Relaxed surfaces of HfO2 (C2/m)

Miller indices refer to the conventional cell with roughly a = 24.8 Å, b = 3.2 Å, c = 4.9 Å, beta = 91.5°. A slab's termination, or an adsorbate's site, needn't be the most stable one. Unless it was free, the lattice is the bulk crystal's, which may come from another functional.

A (100) slab (5 Hf and 10 O atoms), relaxed in r2SCAN:
15
Lattice="3.2247 0 0 0 4.8959 0 0 0 26.4958" pbc="T T F"
O 0 4.155 7.475
Hf 1.612 4.721 8.467
O 0 1.041 9.316
O 1.612 3.383 9.928
Hf 0 2.355 10.844
O 1.612 1.44 11.781
O 0 3.895 12.305
Hf 1.612 4.833 13.248
O 0 0.875 14.19
O 1.612 3.33 14.715
Hf 0 2.415 15.652
O 1.612 1.386 16.568
O 0 3.729 17.18
Hf 1.612 0.048 18.029
O 0 0.615 19.021

A (001) slab (15 Hf and 30 O atoms), relaxed in r2SCAN with the first 20 atoms held:
45
Lattice="3.2247 0 0 1.6123 12.3786 0 0 0 29.1861" pbc="T T F"
O 3.225 3.377 11.867
O 1.612 10.958 11.894
O 1.612 0.986 12.431
O 1.612 5.793 12.444
O 3.225 8.532 12.396
Hf 3.225 4.829 13.342
Hf 3.225 0.05 13.382
Hf 1.612 7.65 13.421
O 3.225 6.685 14.32
O 3.225 11.492 14.332
O 1.612 3.947 14.367
O 3.225 1.521 14.869
O 1.612 9.102 14.897
Hf 1.612 2.463 15.814
Hf 3.225 10.041 15.845
O 3.225 3.402 16.763
O 1.612 10.983 16.79
O 1.612 1.011 17.327
O 1.612 5.818 17.339
O 3.225 8.557 17.292
O 1.612 0.755 7.532
O 3.225 8.447 7.532
O 1.612 5.713 7.571
Hf 1.612 7.761 8.412
Hf 3.225 0.148 8.518
Hf 3.225 4.975 8.621
O 1.612 3.865 9.444
O 3.225 11.377 9.394
O 3.225 6.626 9.533
O 3.225 1.502 9.987
O 1.612 9.048 10.006
Hf 1.612 2.446 10.947
Hf 3.225 10.01 10.918
Hf 3.225 4.895 18.211
Hf 3.225 0.118 18.276
Hf 1.612 7.715 18.355
O 3.225 6.696 19.211
O 3.225 11.489 19.212
O 1.612 4.021 19.308
O 3.225 1.459 19.779
O 1.612 9.005 19.891
Hf 1.612 2.621 20.72
Hf 3.225 10.216 20.724
O 3.225 3.102 21.744
O 1.612 10.808 21.706

A (601) slab (20 Hf and 40 O atoms), relaxed in r2SCAN:
60
Lattice="3.2247 0 0 1.6123 19.2565 0 0 0 28.1215" pbc="T T F"
O 1.612 18.127 7.48
O 1.612 11.149 8.067
O 1.612 4.144 8.54
Hf 3.225 17.889 8.583
O 3.225 15.882 8.765
O 3.225 13.361 9.144
Hf 3.225 11.153 9.195
Hf 1.612 14.579 9.318
O 3.225 9.051 9.445
O 3.225 6.5 9.585
Hf 3.225 4.321 9.657
Hf 1.612 7.755 9.821
O 1.612 18.193 10.036
O 3.225 2.456 10.637
O 1.612 11.39 10.697
O 1.612 4.519 11.187
O 1.612 14.922 11.208
O 1.612 7.989 11.752
Hf 1.612 2.687 11.953
Hf 1.612 18.492 12.029
O 1.612 0.495 12.064
O 3.225 17.1 12.277
O 3.225 13.012 12.645
Hf 1.612 11.683 12.702
Hf 3.225 15.099 12.679
O 3.225 10.305 12.871
Hf 3.225 8.324 13.141
O 3.225 2.763 13.324
O 3.225 6.248 13.741
O 1.612 15.185 13.898
O 1.612 18.569 14.224
O 1.612 8.249 14.38
O 1.612 11.734 14.797
Hf 1.612 6.173 14.981
O 1.612 4.192 15.25
Hf 3.225 2.814 15.419
Hf 3.225 18.655 15.443
O 1.612 1.485 15.477
O 3.225 16.653 15.845
O 3.225 14.002 16.058
Hf 1.612 15.262 16.093
Hf 3.225 11.81 16.169
O 3.225 6.508 16.37
O 3.225 9.978 16.934
O 1.612 18.831 16.913
O 3.225 3.107 17.425
O 1.612 12.041 17.484
O 1.612 15.561 18.085
Hf 3.225 6.742 18.3
O 1.612 7.997 18.537
Hf 1.612 10.176 18.465
O 1.612 5.446 18.676
Hf 1.612 19.175 18.803
Hf 1.612 3.344 18.926
O 1.612 1.136 18.978
O 3.225 17.871 19.357
Hf 3.225 15.865 19.539
O 3.225 10.353 19.582
O 3.225 3.348 20.055
O 1.612 15.627 20.642

A (50-1) slab (30 Hf and 60 O atoms), relaxed in r2SCAN:
90
Lattice="3.2247 0 0 0 34.7274 0 0 0 26.5228" pbc="T T F"
O 0 17.091 7.531
O 0 10.276 7.746
O 1.612 5.58 8.693
Hf 1.612 16.997 8.66
O 1.612 21.757 8.718
O 1.612 14.898 8.821
O 1.612 19.166 8.85
O 1.612 8.1 8.949
Hf 1.612 10.175 8.874
O 1.612 12.372 8.988
Hf 0 20.41 8.991
Hf 0 6.69 9.053
O 1.612 32.881 9.089
Hf 0 13.603 9.208
O 1.612 26.041 9.382
O 0 17.051 10.18
Hf 0 32.851 10.205
O 0 10.258 10.414
O 0 30.728 10.434
O 0 0.232 10.513
O 0 23.869 10.522
Hf 0 26.045 10.521
Hf 1.612 22.654 10.628
O 0 28.199 10.555
O 0 2.812 10.699
Hf 1.612 1.525 10.815
O 0 21.192 10.756
Hf 1.612 29.449 10.807
O 0 6.691 11.088
O 0 13.705 11.164
O 1.612 32.816 11.758
O 1.612 26.043 12.015
Hf 0 17.164 12.177
O 1.612 18.446 12.261
Hf 1.612 6.896 12.36
O 1.612 8.87 12.439
Hf 0 10.321 12.427
O 1.612 15.761 12.436
O 1.612 11.645 12.478
O 1.612 4.749 12.559
Hf 1.612 13.739 12.551
O 1.612 2.047 12.691
O 1.612 22.564 12.677
Hf 0 3.501 12.81
O 1.612 29.475 12.764
Hf 1.612 32.747 13.713
O 0 6.772 13.759
O 0 13.684 13.845
O 0 34.201 13.832
Hf 0 22.508 13.971
O 0 24.602 14.044
O 0 31.498 13.964
O 0 20.487 14.087
Hf 1.612 25.926 14.096
O 0 27.378 14.084
Hf 0 29.352 14.162
O 0 17.802 14.262
Hf 1.612 19.083 14.346
O 0 10.205 14.508
O 0 3.432 14.765
O 1.612 22.542 15.359
O 1.612 29.556 15.434
Hf 0 6.799 15.715
Hf 0 34.723 15.708
O 1.612 15.056 15.766
O 1.612 33.435 15.823
Hf 0 13.593 15.895
O 1.612 1.289 16.01
O 1.612 8.049 15.967
Hf 1.612 10.202 16.002
O 1.612 12.378 16.001
O 1.612 5.519 16.088
O 1.612 25.989 16.109
Hf 1.612 3.396 16.318
O 1.612 19.196 16.343
O 0 10.206 17.141
Hf 1.612 22.645 17.315
O 0 3.366 17.434
Hf 1.612 15.838 17.532
O 0 23.875 17.535
Hf 1.612 29.557 17.469
Hf 0 26.073 17.649
O 0 28.148 17.574
O 0 17.082 17.673
O 0 21.349 17.702
O 0 14.491 17.805
O 0 30.667 17.829
Hf 0 19.25 17.863
O 1.612 25.972 18.777
O 1.612 19.156 18.992
